Relaxed surfaces of CrTiC2 (R-3m)

Miller indices refer to the conventional cell with roughly a = 3.0 Å, c = 14.4 Å. A slab's termination, or an adsorbate's site, needn't be the most stable one. Unless it was free, the lattice is the bulk crystal's, which may come from another functional.

A (10-14) slab (10 C, 5 Cr and 5 Ti atoms, net moment 8.2 μB), relaxed in r2SCAN:
20
Lattice="3.0101 0 0 0 5.933 0 0 0 23.2104" pbc="T T F"
C 0 3.021 7.348
Ti 1.505 1.461 7.439
C 0 5.85 7.366
Cr 1.505 4.422 7.565
C 1.505 1.437 9.49
Ti 0 2.925 9.55
C 1.505 4.477 9.451
Cr 0 5.915 9.483
C 0 0.085 11.561
Cr 1.505 1.527 11.605
C 0 2.969 11.649
Ti 1.505 4.494 11.605
Ti 0 0.13 13.661
C 1.505 1.617 13.721
Cr 0 3.073 13.728
C 1.505 4.511 13.759
Cr 1.505 4.565 15.645
Ti 1.505 1.593 15.771
C 0 3.138 15.845
C 0 0.034 15.863
